Relaxed structures: AgAl with Sb on 4 of 10 Al sites

The cell and atoms relaxed within their starting symmetry. The learned potential PET-MAD chose the sites of any additives.

The crystal (Ag10Al6Sb4), relaxed in r2SCAN:
{"group": "P-1", "cell": {"a": 5.814, "b": 7.871, "c": 9.668, "alpha": 108.18, "beta": 106.0, "gamma": 97.18}, "sites": [["Ag", "2i", 0.0129, 0.8498, 0.5749], ["Ag", "2i", 0.1384, 0.5115, 0.4062], ["Ag", "2i", 0.2906, 0.8691, 0.3767], ["Ag", "2i", 0.4156, 0.4213, 0.6663], ["Ag", "2i", 0.4431, 0.2239, 0.3631], ["Al", "2i", 0.0286, 0.978, 0.1402], ["Al", "2i", 0.179, 0.319, 0.1311], ["Al", "2i", 0.2948, 0.7426, 0.827], ["Sb", "2i", 0.1213, 0.4036, 0.8634], ["Sb", "2i", 0.4649, 0.1138, 0.8492]]}
